Relaxed structures from a DFT study of an adlayer of atomic Cl on Si/Ti-terminated C54-TiSi2(131) (axes a < b < c)

They can include metastable forms and reference structures, such as a clean host or a free molecule. Learned potentials proposed many of the starting structures, and made any amorphous part.

A slab (Cl11Si48Ti24), relaxed in rev-vdW-DF2 with the first 36 atoms held:
83
Lattice="11.2998 0 0 -0.3276 9.7828 0 0 0 25" pbc="T T F"
Ti 2.534 0.134 6.02
Si -0.004 1.211 6
Si 8.731 2.317 6.04
Ti 6.192 3.394 6.02
Si 3.653 4.472 6
Si 1.088 5.578 6.04
Ti 9.849 6.655 6.02
Si 7.311 7.733 6
Si 4.746 8.839 6.04
Si 6.667 0.95 6.575
Si 4.103 2.057 6.615
Ti 1.564 3.134 6.596
Si 10.325 4.211 6.575
Si 7.76 5.317 6.615
Ti 5.221 6.395 6.596
Si 2.682 7.472 6.575
Si 0.117 8.578 6.615
Ti 8.879 9.656 6.596
Si 4.083 0.167 8.302
Si 1.518 1.274 8.342
Ti 10.279 2.351 8.322
Si 7.74 3.428 8.302
Si 5.175 4.535 8.342
Ti 2.636 5.612 8.322
Si 0.098 6.689 8.302
Si 8.832 7.796 8.342
Ti 6.294 8.873 8.322
Si 8.189 1.013 8.918
Ti 5.651 2.09 8.898
Si 3.112 3.168 8.878
Si 0.547 4.274 8.918
Ti 9.308 5.351 8.898
Si 6.769 6.428 8.878
Si 4.204 7.535 8.918
Ti 1.666 8.612 8.898
Si 10.427 9.69 8.878
Ti 3.064 1.302 10.606
Ti 6.717 4.545 10.587
Si 4.173 5.665 10.608
Si 7.832 8.92 10.597
Si 5.566 0.213 10.678
Si 0.491 2.436 10.656
Si 9.224 3.479 10.67
Si 1.62 6.761 10.65
Ti 10.343 7.86 10.674
Si 0.953 0.01 11.1
Si 7.151 2.083 11.13
Si 10.785 5.378 11.146
Si 4.611 3.248 11.175
Si 8.236 6.501 11.238
Ti 2.1 4.31 11.269
Ti 5.736 7.569 11.306
Si 3.201 8.646 11.272
Ti 9.729 1.04 11.406
Si 4.587 1.402 12.819
Si 2.148 2.406 12.847
Si 8.258 4.573 12.76
Si 5.617 5.596 12.813
Si 0.591 7.991 12.754
Ti 7.118 0.279 12.985
Ti 10.776 3.588 13.029
Si 9.264 8.949 13.03
Si 1.026 5.693 13.127
Ti 3.188 6.927 13.104
Si 7.325 7.508 13.338
Si 0.236 1.082 13.387
Si 8.554 2.268 13.413
Ti 6.179 3.27 13.536
Ti 9.826 6.504 13.482
Si 3.592 4.272 13.559
Ti 2.241 9.736 13.721
Si 4.715 8.916 13.88
Cl -0.022 5.087 15.04
Cl 10.036 8.467 15.109
Cl 7.876 6.445 15.197
Cl 4.804 7.085 15.2
Cl 1.899 7.728 15.166
Cl 7.4 0.112 15.338
Cl 9.607 2.588 15.265
Cl 1.042 0.996 15.479
Cl 4.176 0.315 15.634
Cl 3.064 4.173 15.609
Cl 6.306 3.402 15.736

A slab (Cl12Si48Ti24), relaxed in rev-vdW-DF2 with the first 36 atoms held:
84
Lattice="11.2998 0 0 -0.3276 9.7828 0 0 0 25" pbc="T T F"
Ti 2.534 0.134 6.02
Si -0.004 1.211 6
Si 8.731 2.317 6.04
Ti 6.192 3.394 6.02
Si 3.653 4.472 6
Si 1.088 5.578 6.04
Ti 9.849 6.655 6.02
Si 7.311 7.733 6
Si 4.746 8.839 6.04
Si 6.667 0.95 6.575
Si 4.103 2.057 6.615
Ti 1.564 3.134 6.596
Si 10.325 4.211 6.575
Si 7.76 5.317 6.615
Ti 5.221 6.395 6.596
Si 2.682 7.472 6.575
Si 0.117 8.578 6.615
Ti 8.879 9.656 6.596
Si 4.083 0.167 8.302
Si 1.518 1.274 8.342
Ti 10.279 2.351 8.322
Si 7.74 3.428 8.302
Si 5.175 4.535 8.342
Ti 2.636 5.612 8.322
Si 0.098 6.689 8.302
Si 8.832 7.796 8.342
Ti 6.294 8.873 8.322
Si 8.189 1.013 8.918
Ti 5.651 2.09 8.898
Si 3.112 3.168 8.878
Si 0.547 4.274 8.918
Ti 9.308 5.351 8.898
Si 6.769 6.428 8.878
Si 4.204 7.535 8.918
Ti 1.666 8.612 8.898
Si 10.427 9.69 8.878
Ti 3.06 1.275 10.543
Si 5.567 0.214 10.642
Si 0.498 2.402 10.628
Ti 6.738 4.566 10.603
Si 4.228 5.645 10.582
Si 1.62 6.734 10.625
Si 7.845 8.929 10.634
Si 9.217 3.482 10.69
Ti 10.363 7.845 10.735
Si 7.116 2.121 11.136
Si 4.62 3.225 11.184
Si 10.8 5.342 11.159
Si 8.271 6.496 11.184
Si 3.185 8.653 11.2
Si 0.641 9.776 11.245
Ti 2.135 4.311 11.269
Ti 5.73 7.59 11.33
Ti 9.71 1.045 11.435
Si 4.522 1.32 12.727
Si 2.09 2.335 12.729
Si 5.761 5.623 12.827
Ti 7.065 0.336 12.884
Si 8.19 4.732 12.896
Ti 3.25 6.783 12.902
Si 0.693 7.864 12.894
Ti 10.846 3.564 13.035
Si 8.572 2.393 13.317
Si 3.74 4.255 13.325
Si 1.067 5.535 13.25
Si 9.177 9.045 13.342
Si 0.196 1.075 13.492
Ti 9.834 6.512 13.6
Si 7.259 7.531 13.55
Si 4.565 8.876 13.611
Ti 6.143 3.212 13.683
Ti 2.166 9.772 13.703
Cl 6.772 1.226 15.113
Cl 0.949 4.429 15.099
Cl 9.641 2.812 15.155
Cl 3.967 3.297 15.238
Cl 3.615 6.421 15.166
Cl 0.853 8.06 15.157
Cl 1.199 1.256 15.519
Cl 9.338 9.435 15.453
Cl 6.8 4.359 15.623
Cl 6.604 7.637 15.556
Cl 3.759 9.528 15.615
Cl 9.531 6.09 15.75

A slab (Cl12Si48Ti24), relaxed in rev-vdW-DF2 with the first 36 atoms held:
84
Lattice="11.2998 0 0 -0.3276 9.7828 0 0 0 25" pbc="T T F"
Ti 2.534 0.134 6.02
Si -0.004 1.211 6
Si 8.731 2.317 6.04
Ti 6.192 3.394 6.02
Si 3.653 4.472 6
Si 1.088 5.578 6.04
Ti 9.849 6.655 6.02
Si 7.311 7.733 6
Si 4.746 8.839 6.04
Si 6.667 0.95 6.575
Si 4.103 2.057 6.615
Ti 1.564 3.134 6.596
Si 10.325 4.211 6.575
Si 7.76 5.317 6.615
Ti 5.221 6.395 6.596
Si 2.682 7.472 6.575
Si 0.117 8.578 6.615
Ti 8.879 9.656 6.596
Si 4.083 0.167 8.302
Si 1.518 1.274 8.342
Ti 10.279 2.351 8.322
Si 7.74 3.428 8.302
Si 5.175 4.535 8.342
Ti 2.636 5.612 8.322
Si 0.098 6.689 8.302
Si 8.832 7.796 8.342
Ti 6.294 8.873 8.322
Si 8.189 1.013 8.918
Ti 5.651 2.09 8.898
Si 3.112 3.168 8.878
Si 0.547 4.274 8.918
Ti 9.308 5.351 8.898
Si 6.769 6.428 8.878
Si 4.204 7.535 8.918
Ti 1.666 8.612 8.898
Si 10.427 9.69 8.878
Ti 3.06 1.274 10.543
Si 5.566 0.214 10.642
Si 0.498 2.402 10.628
Ti 6.738 4.566 10.602
Si 4.228 5.645 10.582
Si 1.619 6.734 10.625
Si 7.844 8.93 10.633
Si 9.217 3.483 10.69
Ti 10.362 7.846 10.738
Si 7.116 2.121 11.135
Si 4.62 3.225 11.183
Si 10.8 5.343 11.159
Si 8.271 6.496 11.184
Si 3.185 8.653 11.201
Si 0.641 9.776 11.244
Ti 2.135 4.311 11.269
Ti 5.729 7.59 11.33
Ti 9.71 1.046 11.434
Si 4.521 1.321 12.727
Si 2.089 2.335 12.73
Si 5.761 5.623 12.827
Ti 7.065 0.335 12.883
Si 8.19 4.733 12.897
Ti 3.25 6.783 12.905
Si 0.694 7.862 12.893
Ti 10.847 3.564 13.036
Si 8.573 2.393 13.317
Si 3.74 4.252 13.326
Si 1.068 5.535 13.252
Si 9.176 9.044 13.333
Si 0.196 1.075 13.495
Si 7.258 7.529 13.548
Ti 9.834 6.511 13.599
Si 4.566 8.876 13.611
Ti 6.144 3.212 13.685
Ti 2.165 9.77 13.703
Cl 6.778 1.224 15.112
Cl 0.95 4.43 15.101
Cl 9.641 2.811 15.156
Cl 3.967 3.297 15.24
Cl 3.618 6.421 15.168
Cl 0.863 8.059 15.16
Cl 9.347 9.43 15.444
Cl 1.2 1.255 15.521
Cl 6.801 4.356 15.624
Cl 6.609 7.636 15.555
Cl 3.764 9.53 15.614
Cl 9.533 6.089 15.749

A slab (Cl12Si48Ti24), relaxed in rev-vdW-DF2 with the first 36 atoms held:
84
Lattice="11.2998 0 0 -0.3276 9.7828 0 0 0 25" pbc="T T F"
Ti 2.534 0.134 6.02
Si -0.004 1.211 6
Si 8.731 2.317 6.04
Ti 6.192 3.394 6.02
Si 3.653 4.472 6
Si 1.088 5.578 6.04
Ti 9.849 6.655 6.02
Si 7.311 7.733 6
Si 4.746 8.839 6.04
Si 6.667 0.95 6.575
Si 4.103 2.057 6.615
Ti 1.564 3.134 6.596
Si 10.325 4.211 6.575
Si 7.76 5.317 6.615
Ti 5.221 6.395 6.596
Si 2.682 7.472 6.575
Si 0.117 8.578 6.615
Ti 8.879 9.656 6.596
Si 4.083 0.167 8.302
Si 1.518 1.274 8.342
Ti 10.279 2.351 8.322
Si 7.74 3.428 8.302
Si 5.175 4.535 8.342
Ti 2.636 5.612 8.322
Si 0.098 6.689 8.302
Si 8.832 7.796 8.342
Ti 6.294 8.873 8.322
Si 8.189 1.013 8.918
Ti 5.651 2.09 8.898
Si 3.112 3.168 8.878
Si 0.547 4.274 8.918
Ti 9.308 5.351 8.898
Si 6.769 6.428 8.878
Si 4.204 7.535 8.918
Ti 1.666 8.612 8.898
Si 10.427 9.69 8.878
Si 0.517 2.401 10.587
Si 9.249 3.472 10.617
Si 4.188 5.659 10.59
Ti 10.375 7.811 10.582
Si 7.822 8.926 10.562
Si 5.54 0.234 10.693
Ti 6.728 4.613 10.665
Si 1.608 6.754 10.662
Ti 3.029 1.319 10.753
Si 7.141 2.151 11.103
Si 10.821 5.38 11.123
Si 8.267 6.568 11.244
Ti 5.748 7.604 11.211
Si 0.611 9.736 11.159
Ti 9.734 1.022 11.261
Si 4.624 3.263 11.273
Si 3.225 8.572 11.277
Ti 2.083 4.305 11.395
Ti 7.128 0.326 12.794
Si 4.697 1.319 12.786
Si 8.356 4.659 12.812
Si 5.687 5.789 12.845
Si 0.489 7.962 12.84
Si 9.251 8.841 12.782
Ti 10.797 3.584 12.918
Si 1.842 2.382 13.027
Si 8.672 2.313 13.146
Si 11.156 0.949 13.445
Si 3.809 4.349 13.39
Si 0.94 5.605 13.373
Ti 3.129 6.974 13.401
Ti 6.241 3.338 13.486
Ti 2.228 9.733 13.502
Si 7.22 7.76 13.605
Ti 9.863 6.545 13.681
Si 4.847 9.12 14.195
Cl 7.638 1.571 14.953
Cl 2.352 1.809 15.144
Cl 7.639 4.8 15.065
Cl 10.682 3.547 15.221
Cl 4.756 6.991 15.242
Cl 2.067 5.351 15.254
Cl 10.672 0.433 15.429
Cl 4.704 3.674 15.372
Cl 2.032 8.391 15.357
Cl 7.639 7.944 15.683
Cl 10.568 6.775 15.803
Cl 5.129 0.202 16.135

A slab (Cl12Si48Ti24), relaxed in rev-vdW-DF2 with the first 36 atoms held:
84
Lattice="11.2998 0 0 -0.3276 9.7828 0 0 0 25" pbc="T T F"
Ti 2.534 0.134 6.02
Si -0.004 1.211 6
Si 8.731 2.317 6.04
Ti 6.192 3.394 6.02
Si 3.653 4.472 6
Si 1.088 5.578 6.04
Ti 9.849 6.655 6.02
Si 7.311 7.733 6
Si 4.746 8.839 6.04
Si 6.667 0.95 6.575
Si 4.103 2.057 6.615
Ti 1.564 3.134 6.596
Si 10.325 4.211 6.575
Si 7.76 5.317 6.615
Ti 5.221 6.395 6.596
Si 2.682 7.472 6.575
Si 0.117 8.578 6.615
Ti 8.879 9.656 6.596
Si 4.083 0.167 8.302
Si 1.518 1.274 8.342
Ti 10.279 2.351 8.322
Si 7.74 3.428 8.302
Si 5.175 4.535 8.342
Ti 2.636 5.612 8.322
Si 0.098 6.689 8.302
Si 8.832 7.796 8.342
Ti 6.294 8.873 8.322
Si 8.189 1.013 8.918
Ti 5.651 2.09 8.898
Si 3.112 3.168 8.878
Si 0.547 4.274 8.918
Ti 9.308 5.351 8.898
Si 6.769 6.428 8.878
Si 4.204 7.535 8.918
Ti 1.666 8.612 8.898
Si 10.427 9.69 8.878
Si 5.599 0.192 10.596
Si 0.525 2.419 10.617
Ti 6.714 4.555 10.588
Si 4.163 5.662 10.574
Si 7.832 8.9 10.579
Ti 3.057 1.365 10.687
Si 9.251 3.502 10.654
Si 1.566 6.76 10.716
Ti 10.358 7.841 10.745
Si 7.16 2.106 11.086
Si 8.268 6.473 11.14
Si 3.173 8.671 11.107
Si 0.661 9.77 11.161
Ti 9.723 1.032 11.307
Si 4.612 3.31 11.29
Ti 2.097 4.336 11.251
Si 10.874 5.324 11.268
Ti 5.754 7.535 11.274
Si 4.719 1.331 12.746
Si 5.6 5.566 12.806
Ti 3.162 6.879 12.814
Si 0.712 7.91 12.812
Ti 7.171 0.312 12.896
Si 1.963 2.534 12.918
Si 8.117 4.764 12.855
Si 9.187 8.897 12.991
Si 8.602 2.389 13.197
Si 4.728 8.818 13.188
Si 0.041 1.009 13.322
Ti 10.798 3.745 13.353
Ti 9.89 6.467 13.495
Si 7.208 7.456 13.461
Ti 2.484 0.129 13.644
Ti 6.221 3.232 13.675
Si 3.563 4.565 13.678
Si 1.207 5.893 14.185
Cl 4.306 1.793 14.939
Cl 3.736 8.114 14.99
Cl 10.124 1.872 15.096
Cl 9.814 8.364 15.118
Cl 7.197 0.315 15.2
Cl 1.188 3.731 15.199
Cl 9.734 5.036 15.319
Cl 6.779 6.981 15.466
Cl 4.044 4.785 15.74
Cl 1.603 0.34 15.771
Cl 7.055 3.499 15.772
Cl 1.172 6.683 16.142

A slab (Cl13Si48Ti24), relaxed in rev-vdW-DF2 with the first 36 atoms held:
85
Lattice="11.2998 0 0 -0.3276 9.7828 0 0 0 25" pbc="T T F"
Ti 2.534 0.134 6.02
Si -0.004 1.211 6
Si 8.731 2.317 6.04
Ti 6.192 3.394 6.02
Si 3.653 4.472 6
Si 1.088 5.578 6.04
Ti 9.849 6.655 6.02
Si 7.311 7.733 6
Si 4.746 8.839 6.04
Si 6.667 0.95 6.575
Si 4.103 2.057 6.615
Ti 1.564 3.134 6.596
Si 10.325 4.211 6.575
Si 7.76 5.317 6.615
Ti 5.221 6.395 6.596
Si 2.682 7.472 6.575
Si 0.117 8.578 6.615
Ti 8.879 9.656 6.596
Si 4.083 0.167 8.302
Si 1.518 1.274 8.342
Ti 10.279 2.351 8.322
Si 7.74 3.428 8.302
Si 5.175 4.535 8.342
Ti 2.636 5.612 8.322
Si 0.098 6.689 8.302
Si 8.832 7.796 8.342
Ti 6.294 8.873 8.322
Si 8.189 1.013 8.918
Ti 5.651 2.09 8.898
Si 3.112 3.168 8.878
Si 0.547 4.274 8.918
Ti 9.308 5.351 8.898
Si 6.769 6.428 8.878
Si 4.204 7.535 8.918
Ti 1.666 8.612 8.898
Si 10.427 9.69 8.878
Ti 3.069 1.287 10.571
Si 0.538 2.38 10.598
Ti 6.704 4.558 10.588
Si 4.18 5.668 10.606
Si 1.586 6.728 10.638
Si 7.788 8.969 10.612
Si 5.543 0.232 10.68
Si 9.244 3.506 10.683
Ti 10.352 7.834 10.665
Si 8.213 6.512 11.035
Si 3.17 8.6 11.137
Si 7.125 2.109 11.172
Si 4.593 3.248 11.203
Si 0.668 9.715 11.202
Ti 9.743 1.058 11.33
Ti 2.053 4.33 11.288
Si 10.807 5.372 11.251
Ti 5.762 7.582 11.352
Si 0.662 7.647 12.724
Si 4.558 1.394 12.797
Si 2.101 2.359 12.759
Si 8.082 4.872 12.858
Si 9.229 8.905 12.862
Ti 7.141 0.304 13.023
Ti 3.168 6.887 13.043
Ti 10.832 3.568 13.068
Si 5.611 5.743 13.064
Si 8.557 2.43 13.23
Si 0.15 1.068 13.265
Si 3.638 4.362 13.257
Si 4.623 8.888 13.349
Si 7.43 7.459 13.443
Ti 6.128 3.343 13.647
Ti 2.203 9.72 13.673
Si 1.167 5.412 13.859
Ti 9.937 6.507 14.231
Cl 10.252 8.868 14.86
Cl 8.338 1.206 15.05
Cl 4.068 3.409 15.097
Cl 9.68 4.362 15.101
Cl 4.715 6.452 15.074
Cl 2.11 7.833 15.137
Cl 0.005 2.049 15.174
Cl 5.513 9.466 15.234
Cl 7.74 7.161 15.536
Cl 2.754 0.857 15.778
Cl 6.836 3.86 15.786
Cl 1.59 4.789 15.837
Cl 10.589 6.678 16.563

A slab (Cl13Si48Ti24), relaxed in rev-vdW-DF2 with the first 36 atoms held:
85
Lattice="11.2998 0 0 -0.3276 9.7828 0 0 0 25" pbc="T T F"
Ti 2.534 0.134 6.02
Si -0.004 1.211 6
Si 8.731 2.317 6.04
Ti 6.192 3.394 6.02
Si 3.653 4.472 6
Si 1.088 5.578 6.04
Ti 9.849 6.655 6.02
Si 7.311 7.733 6
Si 4.746 8.839 6.04
Si 6.667 0.95 6.575
Si 4.103 2.057 6.615
Ti 1.564 3.134 6.596
Si 10.325 4.211 6.575
Si 7.76 5.317 6.615
Ti 5.221 6.395 6.596
Si 2.682 7.472 6.575
Si 0.117 8.578 6.615
Ti 8.879 9.656 6.596
Si 4.083 0.167 8.302
Si 1.518 1.274 8.342
Ti 10.279 2.351 8.322
Si 7.74 3.428 8.302
Si 5.175 4.535 8.342
Ti 2.636 5.612 8.322
Si 0.098 6.689 8.302
Si 8.832 7.796 8.342
Ti 6.294 8.873 8.322
Si 8.189 1.013 8.918
Ti 5.651 2.09 8.898
Si 3.112 3.168 8.878
Si 0.547 4.274 8.918
Ti 9.308 5.351 8.898
Si 6.769 6.428 8.878
Si 4.204 7.535 8.918
Ti 1.666 8.612 8.898
Si 10.427 9.69 8.878
Ti 6.733 4.553 10.537
Si 5.578 0.196 10.607
Si 0.53 2.417 10.609
Si 4.21 5.643 10.589
Si 7.827 8.888 10.551
Ti 3.051 1.338 10.688
Si 9.264 3.522 10.668
Si 1.614 6.774 10.729
Ti 10.353 7.84 10.701
Si 7.162 2.128 11.081
Si 0.65 9.751 11.144
Si 4.658 3.221 11.248
Ti 2.102 4.349 11.249
Si 8.244 6.492 11.175
Si 3.198 8.657 11.232
Ti 9.712 1.046 11.282
Si 10.877 5.361 11.306
Ti 5.726 7.569 11.292
Ti 7.156 0.299 12.738
Si 5.764 5.583 12.75
Si 0.613 7.871 12.75
Si 4.685 1.089 12.804
Si 8.13 4.658 12.769
Si 1.95 2.547 12.891
Si 9.234 8.948 12.925
Ti 3.183 6.873 13.075
Si 8.591 2.35 13.191
Si 0.03 1.066 13.277
Ti 10.762 3.703 13.322
Si 3.738 4.38 13.325
Si 7.25 7.678 13.317
Ti 2.348 0.119 13.638
Ti 6.129 3.197 13.646
Ti 9.736 6.442 13.635
Si 4.928 8.69 13.872
Si 1.029 5.89 14.2
Cl 7.458 1.275 14.906
Cl 4.361 2.024 14.928
Cl 2.723 8.222 15.042
Cl 9.966 8.569 15.03
Cl 10.36 1.848 15.086
Cl 1.274 3.799 15.111
Cl 3.856 5.481 15.232
Cl 7.522 6.879 15.231
Cl 9.666 4.745 15.3
Cl 1.696 0.819 15.832
Cl 6.555 4.028 15.792
Cl 5.37 8.872 15.966
Cl 0.726 6.533 16.239

A slab (Cl13Si48Ti24), relaxed in rev-vdW-DF2 with the first 36 atoms held:
85
Lattice="11.2998 0 0 -0.3276 9.7828 0 0 0 25" pbc="T T F"
Ti 2.534 0.134 6.02
Si -0.004 1.211 6
Si 8.731 2.317 6.04
Ti 6.192 3.394 6.02
Si 3.653 4.472 6
Si 1.088 5.578 6.04
Ti 9.849 6.655 6.02
Si 7.311 7.733 6
Si 4.746 8.839 6.04
Si 6.667 0.95 6.575
Si 4.103 2.057 6.615
Ti 1.564 3.134 6.596
Si 10.325 4.211 6.575
Si 7.76 5.317 6.615
Ti 5.221 6.395 6.596
Si 2.682 7.472 6.575
Si 0.117 8.578 6.615
Ti 8.879 9.656 6.596
Si 4.083 0.167 8.302
Si 1.518 1.274 8.342
Ti 10.279 2.351 8.322
Si 7.74 3.428 8.302
Si 5.175 4.535 8.342
Ti 2.636 5.612 8.322
Si 0.098 6.689 8.302
Si 8.832 7.796 8.342
Ti 6.294 8.873 8.322
Si 8.189 1.013 8.918
Ti 5.651 2.09 8.898
Si 3.112 3.168 8.878
Si 0.547 4.274 8.918
Ti 9.308 5.351 8.898
Si 6.769 6.428 8.878
Si 4.204 7.535 8.918
Ti 1.666 8.612 8.898
Si 10.427 9.69 8.878
Si 0.483 2.422 10.618
Ti 6.705 4.591 10.61
Si 4.166 5.638 10.601
Ti 10.391 7.805 10.569
Si 7.821 8.937 10.581
Si 5.565 0.233 10.696
Ti 3.029 1.344 10.744
Si 9.248 3.523 10.674
Si 1.637 6.724 10.69
Si 7.152 2.141 11.123
Si 10.873 5.38 11.245
Si 8.26 6.537 11.171
Ti 5.746 7.58 11.151
Si 3.222 8.618 11.229
Si 0.599 9.772 11.162
Ti 9.704 1.052 11.283
Si 4.6 3.269 11.335
Ti 2.073 4.274 11.377
Si 0.526 7.885 12.703
Si 9.323 8.724 12.725
Si 4.712 1.241 12.766
Si 5.734 5.74 12.812
Ti 7.17 0.279 12.868
Si 8.205 4.827 12.927
Ti 10.778 3.6 13.01
Si 1.789 2.369 13.083
Si 8.602 2.455 13.126
Ti 3.097 7.029 13.244
Si 3.746 4.468 13.384
Si 7.162 7.634 13.416
Si 11.141 0.865 13.477
Ti 6.159 3.309 13.474
Ti 2.194 9.707 13.515
Si 1.13 5.421 13.976
Si 4.89 8.997 14.221
Cl 7.569 1.65 14.949
Cl 10.375 6.768 15.083
Cl 2.438 1.79 15.16
Cl 4.746 6.906 15.207
Cl 2.009 8.266 15.33
Cl 4.806 3.765 15.382
Cl 10.65 0.494 15.502
Cl 10.179 3.688 15.458
Cl 1.762 5 15.964
Cl 5.168 0.085 16.155
Ti 9.183 5.542 16.736
Cl 7.802 7.305 16.757
Cl 7.634 4.076 17.382
Cl 10.476 5.762 18.465

A slab (Cl13Si48Ti24), relaxed in rev-vdW-DF2 with the first 36 atoms held:
85
Lattice="11.2998 0 0 -0.3276 9.7828 0 0 0 25" pbc="T T F"
Ti 2.534 0.134 6.02
Si -0.004 1.211 6
Si 8.731 2.317 6.04
Ti 6.192 3.394 6.02
Si 3.653 4.472 6
Si 1.088 5.578 6.04
Ti 9.849 6.655 6.02
Si 7.311 7.733 6
Si 4.746 8.839 6.04
Si 6.667 0.95 6.575
Si 4.103 2.057 6.615
Ti 1.564 3.134 6.596
Si 10.325 4.211 6.575
Si 7.76 5.317 6.615
Ti 5.221 6.395 6.596
Si 2.682 7.472 6.575
Si 0.117 8.578 6.615
Ti 8.879 9.656 6.596
Si 4.083 0.167 8.302
Si 1.518 1.274 8.342
Ti 10.279 2.351 8.322
Si 7.74 3.428 8.302
Si 5.175 4.535 8.342
Ti 2.636 5.612 8.322
Si 0.098 6.689 8.302
Si 8.832 7.796 8.342
Ti 6.294 8.873 8.322
Si 8.189 1.013 8.918
Ti 5.651 2.09 8.898
Si 3.112 3.168 8.878
Si 0.547 4.274 8.918
Ti 9.308 5.351 8.898
Si 6.769 6.428 8.878
Si 4.204 7.535 8.918
Ti 1.666 8.612 8.898
Si 10.427 9.69 8.878
Si 5.553 0.188 10.632
Ti 3.063 1.294 10.587
Si 0.518 2.382 10.623
Si 9.269 3.43 10.597
Si 1.622 6.758 10.617
Ti 10.357 7.834 10.608
Si 7.862 8.889 10.592
Ti 6.729 4.6 10.675
Si 4.202 5.685 10.659
Si 7.13 2.151 11.124
Si 4.624 3.25 11.143
Si 10.788 5.368 11.143
Si 0.639 9.736 11.113
Si 3.169 8.643 11.248
Ti 2.123 4.298 11.258
Si 8.28 6.539 11.329
Ti 9.736 1.009 11.396
Ti 5.762 7.568 11.408
Ti 7.134 0.329 12.735
Si 8.362 4.5 12.71
Si 4.532 1.459 12.808
Si 2.038 2.323 12.781
Ti 10.853 3.492 12.94
Si 0.403 8.108 12.928
Si 1.02 5.758 13.001
Si 5.546 5.682 13.107
Ti 3.217 6.912 13.09
Si 9.248 8.936 13.136
Si 8.669 2.25 13.399
Si 3.604 4.121 13.504
Si 4.693 8.992 13.574
Si 0.179 0.992 13.693
Ti 6.193 3.226 13.683
Ti 9.859 6.43 13.651
Si 7.281 7.728 13.673
Ti 2.27 9.733 13.756
Cl 0.277 4.864 14.811
Cl 8.015 5.279 14.828
Cl 7.188 1.222 14.933
Cl 4.623 6.554 15.085
Cl 1.912 7.729 15.115
Cl 9.764 9.748 15.197
Cl 9.713 2.843 15.261
Cl 2.915 3.971 15.486
Cl 1.495 1.096 15.628
Cl 4.139 9.767 15.591
Cl 7.108 8.056 15.759
Cl 5.814 3.589 15.938
Cl 10.127 7.019 15.976
